Relaxed structures from a DFT study of TiF3 adsorbed on Si-terminated C54-TiSi2(111)

They can include metastable forms and reference structures, such as a clean host or a free molecule. Learned potentials proposed many of the starting structures, and made any amorphous part.

A slab (F3Si48Ti25), relaxed in rev-vdW-DF2 with the first 30 atoms held:
76
Lattice="11.8869 0 0 -3.2621 11.4608 0 0 0 22.5" pbc="T T F"
Si 0.07 2.651 6
Si 6.014 2.651 6
Si 2.945 6.471 6
Si 8.889 6.471 6
Si -0.123 10.292 6
Si 5.82 10.292 6
Si 3.042 1.896 6.934
Si 8.986 1.896 6.934
Si -0.026 5.716 6.934
Si 5.917 5.716 6.934
Si 2.849 9.536 6.934
Si 8.792 9.536 6.934
Ti 5.072 0.384 7.256
Ti 11.016 0.384 7.256
Ti 2.004 4.204 7.256
Ti 7.947 4.204 7.256
Ti -1.065 8.024 7.256
Ti 4.879 8.024 7.256
Ti -0.968 3.448 8.19
Ti 4.975 3.448 8.19
Ti 1.907 7.269 8.19
Ti 7.85 7.269 8.19
Ti -1.162 11.089 8.19
Ti 4.782 11.089 8.19
Si 1.062 1.936 8.512
Si 7.005 1.936 8.512
Si 3.937 5.757 8.512
Si 9.88 5.757 8.512
Si 0.868 9.577 8.512
Si 6.812 9.577 8.512
Si 6.859 5.031 9.446
Si 3.996 1.211 9.455
Si 9.944 1.215 9.454
Si 0.929 5.036 9.456
Si -2.14 8.863 9.457
Si 3.788 8.869 9.463
Si 2.911 3.445 9.721
Si 8.862 3.458 9.733
Si -0.139 7.282 9.744
Si 5.755 7.303 9.727
Si 2.727 11.106 9.741
Si 8.676 11.1 9.724
Si -0.048 2.713 10.541
Si 5.886 2.694 10.541
Si 2.824 6.536 10.508
Si -0.24 10.34 10.542
Si 5.696 10.343 10.524
Si 8.809 6.559 10.558
Ti 1.988 1.183 11.116
Ti 7.94 1.196 11.132
Ti -1.077 5.013 11.147
Ti 4.84 4.986 11.107
Ti 7.748 8.848 11.133
Ti 1.801 8.824 11.158
Ti 4.915 0.446 11.9
Ti 10.909 0.488 11.871
Ti 7.808 4.232 11.902
Ti 1.847 4.263 11.881
Ti -1.215 8.104 11.888
Si 6.748 6.527 12.006
Ti 4.792 8.091 12.077
Si 3.798 2.745 12.248
Si 9.768 2.754 12.261
Si 0.707 6.572 12.297
Si -2.333 10.398 12.274
Si 3.61 10.402 12.281
Si 3.025 6.386 12.838
Si 0.215 2.61 12.909
Si 6.129 2.607 12.902
Si -0.009 10.262 12.906
Si 5.916 10.443 12.869
Si 9.054 6.399 12.952
F 5.141 7.93 14.286
Ti 6.921 7.338 14.44
F 7.813 8.741 15.081
F 6.841 5.948 15.536

A slab (F3Si48Ti25), relaxed in rev-vdW-DF2 with the first 30 atoms held:
76
Lattice="11.8869 0 0 -3.2621 11.4608 0 0 0 22.5" pbc="T T F"
Si 0.07 2.651 6
Si 6.014 2.651 6
Si 2.945 6.471 6
Si 8.889 6.471 6
Si -0.123 10.292 6
Si 5.82 10.292 6
Si 3.042 1.896 6.934
Si 8.986 1.896 6.934
Si -0.026 5.716 6.934
Si 5.917 5.716 6.934
Si 2.849 9.536 6.934
Si 8.792 9.536 6.934
Ti 5.072 0.384 7.256
Ti 11.016 0.384 7.256
Ti 2.004 4.204 7.256
Ti 7.947 4.204 7.256
Ti -1.065 8.024 7.256
Ti 4.879 8.024 7.256
Ti -0.968 3.448 8.19
Ti 4.975 3.448 8.19
Ti 1.907 7.269 8.19
Ti 7.85 7.269 8.19
Ti -1.162 11.089 8.19
Ti 4.782 11.089 8.19
Si 1.062 1.936 8.512
Si 7.005 1.936 8.512
Si 3.937 5.757 8.512
Si 9.88 5.757 8.512
Si 0.868 9.577 8.512
Si 6.812 9.577 8.512
Si 4.001 1.206 9.456
Si 9.93 1.204 9.456
Si 0.924 5.037 9.451
Si 6.874 5.034 9.454
Si -2.145 8.852 9.459
Si 3.802 8.853 9.46
Si 2.915 3.444 9.733
Si 8.867 3.453 9.735
Si -0.151 7.277 9.732
Si 5.796 7.275 9.737
Si 2.733 11.096 9.738
Si 8.664 11.093 9.734
Si -0.054 2.702 10.544
Si 5.908 2.702 10.523
Si 2.833 6.519 10.541
Si 8.76 6.523 10.538
Si -0.239 10.331 10.538
Si 5.693 10.34 10.541
Ti 1.987 1.166 11.097
Ti 7.935 1.188 11.143
Ti -1.085 5.006 11.129
Ti 4.878 4.997 11.114
Ti 1.797 8.819 11.137
Ti 7.739 8.827 11.131
Ti 4.929 0.455 11.895
Ti 10.869 0.458 11.902
Ti 1.867 4.266 11.909
Ti 7.799 4.277 11.892
Ti -1.216 8.096 11.899
Ti 4.725 8.085 11.901
Si 0.724 6.57 12.235
Si 3.768 2.739 12.279
Si 9.764 2.766 12.264
Si 6.673 6.571 12.277
Si -2.336 10.399 12.267
Si 3.612 10.391 12.269
Si 0.214 2.615 12.895
Si 6.111 2.635 12.883
Si 3.071 6.41 12.902
Si 9.013 6.436 12.897
Si -0.01 10.284 12.9
Si 5.948 10.251 12.9
Ti 2.376 3.81 14.711
F 2.243 2.113 15.229
F 3.97 4.442 15.202
F 1.117 4.795 15.482

A slab (F3Si48Ti25), relaxed in rev-vdW-DF2 with the first 30 atoms held:
76
Lattice="11.8869 0 0 -3.2621 11.4608 0 0 0 22.5" pbc="T T F"
Si 0.07 2.651 6
Si 6.014 2.651 6
Si 2.945 6.471 6
Si 8.889 6.471 6
Si -0.123 10.292 6
Si 5.82 10.292 6
Si 3.042 1.896 6.934
Si 8.986 1.896 6.934
Si -0.026 5.716 6.934
Si 5.917 5.716 6.934
Si 2.849 9.536 6.934
Si 8.792 9.536 6.934
Ti 5.072 0.384 7.256
Ti 11.016 0.384 7.256
Ti 2.004 4.204 7.256
Ti 7.947 4.204 7.256
Ti -1.065 8.024 7.256
Ti 4.879 8.024 7.256
Ti -0.968 3.448 8.19
Ti 4.975 3.448 8.19
Ti 1.907 7.269 8.19
Ti 7.85 7.269 8.19
Ti -1.162 11.089 8.19
Ti 4.782 11.089 8.19
Si 1.062 1.936 8.512
Si 7.005 1.936 8.512
Si 3.937 5.757 8.512
Si 9.88 5.757 8.512
Si 0.868 9.577 8.512
Si 6.812 9.577 8.512
Si 3.987 1.205 9.457
Si 9.944 1.206 9.456
Si 0.93 5.035 9.454
Si 6.867 5.038 9.45
Si -2.142 8.854 9.459
Si 3.798 8.853 9.459
Si 8.859 3.445 9.732
Si 2.924 3.454 9.735
Si -0.148 7.275 9.737
Si 5.792 7.278 9.732
Si 2.72 11.094 9.734
Si 8.676 11.097 9.738
Si -0.035 2.704 10.523
Si 5.891 2.704 10.543
Si 2.817 6.525 10.537
Si 8.776 6.521 10.54
Si -0.25 10.341 10.54
Si 5.705 10.332 10.537
Ti 1.992 1.188 11.141
Ti 7.93 1.167 11.096
Ti -1.066 4.998 11.114
Ti 4.857 5.006 11.128
Ti 1.795 8.827 11.131
Ti 7.74 8.82 11.136
Ti 4.925 0.46 11.903
Ti 10.872 0.456 11.895
Ti 1.855 4.279 11.892
Ti 7.81 4.267 11.908
Ti -1.219 8.086 11.901
Ti 4.727 8.097 11.899
Si 6.666 6.571 12.232
Si 9.71 2.74 12.277
Si 3.817 2.767 12.265
Si 0.728 6.572 12.276
Si -2.332 10.392 12.267
Si 3.606 10.4 12.265
Si 0.165 2.638 12.882
Si 6.153 2.621 12.893
Si 3.068 6.437 12.896
Si 9.015 6.411 12.9
Si 0.004 10.253 12.899
Si 5.931 10.286 12.899
Ti 8.312 3.816 14.709
F 8.212 2.116 15.221
F 9.894 4.475 15.2
F 7.03 4.774 15.479

A slab (F3Si48Ti25), relaxed in rev-vdW-DF2 with the first 30 atoms held:
76
Lattice="11.8869 0 0 -3.2621 11.4608 0 0 0 22.5" pbc="T T F"
Si 0.07 2.651 6
Si 6.014 2.651 6
Si 2.945 6.471 6
Si 8.889 6.471 6
Si -0.123 10.292 6
Si 5.82 10.292 6
Si 3.042 1.896 6.934
Si 8.986 1.896 6.934
Si -0.026 5.716 6.934
Si 5.917 5.716 6.934
Si 2.849 9.536 6.934
Si 8.792 9.536 6.934
Ti 5.072 0.384 7.256
Ti 11.016 0.384 7.256
Ti 2.004 4.204 7.256
Ti 7.947 4.204 7.256
Ti -1.065 8.024 7.256
Ti 4.879 8.024 7.256
Ti -0.968 3.448 8.19
Ti 4.975 3.448 8.19
Ti 1.907 7.269 8.19
Ti 7.85 7.269 8.19
Ti -1.162 11.089 8.19
Ti 4.782 11.089 8.19
Si 1.062 1.936 8.512
Si 7.005 1.936 8.512
Si 3.937 5.757 8.512
Si 9.88 5.757 8.512
Si 0.868 9.577 8.512
Si 6.812 9.577 8.512
Si 3.987 1.205 9.457
Si 9.945 1.206 9.456
Si 0.93 5.035 9.454
Si 6.867 5.038 9.45
Si -2.142 8.854 9.46
Si 3.799 8.853 9.459
Si 8.859 3.444 9.732
Si 2.923 3.454 9.734
Si -0.148 7.275 9.737
Si 5.792 7.277 9.732
Si 2.72 11.093 9.734
Si 8.676 11.097 9.738
Si -0.035 2.703 10.523
Si 5.891 2.704 10.543
Si 2.817 6.524 10.537
Si 8.776 6.52 10.54
Si -0.251 10.341 10.54
Si 5.705 10.331 10.537
Ti 1.992 1.188 11.141
Ti 7.93 1.167 11.096
Ti -1.066 4.998 11.114
Ti 4.857 5.006 11.128
Ti 1.795 8.827 11.131
Ti 7.74 8.819 11.136
Ti 4.925 0.46 11.903
Ti 10.872 0.456 11.895
Ti 1.855 4.279 11.891
Ti 7.81 4.267 11.908
Ti -1.219 8.086 11.901
Ti 4.727 8.097 11.899
Si 6.666 6.57 12.232
Si 9.71 2.74 12.279
Si 3.817 2.766 12.265
Si 0.729 6.572 12.276
Si -2.333 10.391 12.267
Si 3.606 10.399 12.265
Si 0.165 2.637 12.882
Si 6.153 2.62 12.893
Si 3.068 6.437 12.896
Si 9.015 6.412 12.901
Si 0.004 10.253 12.899
Si 5.932 10.285 12.899
Ti 8.31 3.818 14.709
F 8.203 2.119 15.224
F 9.894 4.471 15.201
F 7.031 4.782 15.477

A slab (F3Si48Ti25), relaxed in rev-vdW-DF2 with the first 30 atoms held:
76
Lattice="11.8869 0 0 -3.2621 11.4608 0 0 0 22.5" pbc="T T F"
Si 0.07 2.651 6
Si 6.014 2.651 6
Si 2.945 6.471 6
Si 8.889 6.471 6
Si -0.123 10.292 6
Si 5.82 10.292 6
Si 3.042 1.896 6.934
Si 8.986 1.896 6.934
Si -0.026 5.716 6.934
Si 5.917 5.716 6.934
Si 2.849 9.536 6.934
Si 8.792 9.536 6.934
Ti 5.072 0.384 7.256
Ti 11.016 0.384 7.256
Ti 2.004 4.204 7.256
Ti 7.947 4.204 7.256
Ti -1.065 8.024 7.256
Ti 4.879 8.024 7.256
Ti -0.968 3.448 8.19
Ti 4.975 3.448 8.19
Ti 1.907 7.269 8.19
Ti 7.85 7.269 8.19
Ti -1.162 11.089 8.19
Ti 4.782 11.089 8.19
Si 1.062 1.936 8.512
Si 7.005 1.936 8.512
Si 3.937 5.757 8.512
Si 9.88 5.757 8.512
Si 0.868 9.577 8.512
Si 6.812 9.577 8.512
Si 3.994 1.212 9.456
Si 9.941 1.211 9.459
Si 0.928 5.028 9.457
Si 6.871 5.027 9.455
Si -2.138 8.854 9.459
Si 3.799 8.864 9.454
Si 2.917 3.452 9.731
Si 8.867 3.456 9.735
Si -0.145 7.27 9.733
Si 5.765 7.276 9.716
Si 2.724 11.101 9.733
Si 8.672 11.098 9.735
Si -0.048 2.704 10.54
Si 5.901 2.703 10.535
Si 2.824 6.529 10.537
Si 8.772 6.526 10.541
Si -0.242 10.344 10.541
Si 5.699 10.343 10.537
Ti 1.993 1.186 11.127
Ti 7.938 1.188 11.14
Ti -1.078 5.007 11.133
Ti 4.852 4.992 11.104
Ti 1.799 8.827 11.128
Ti 7.751 8.83 11.134
Ti 4.922 0.452 11.899
Ti 10.877 0.452 11.898
Ti 1.858 4.275 11.895
Ti 7.811 4.259 11.9
Ti -1.195 8.109 11.884
Ti 4.727 8.098 11.906
Si 6.678 6.565 12.208
Si 9.763 2.748 12.258
Si 3.805 2.756 12.263
Si 0.737 6.574 12.273
Si -2.327 10.396 12.268
Si 3.61 10.395 12.258
Si 0.206 2.611 12.901
Si 6.135 2.614 12.895
Si 3.073 6.429 12.896
Si 9.081 6.434 12.885
Si 0.009 10.262 12.903
Si 5.944 10.262 12.896
Ti 6.751 6.045 14.736
F 5.07 5.607 15.13
F 7.786 4.679 15.249
F 7.176 7.536 15.59
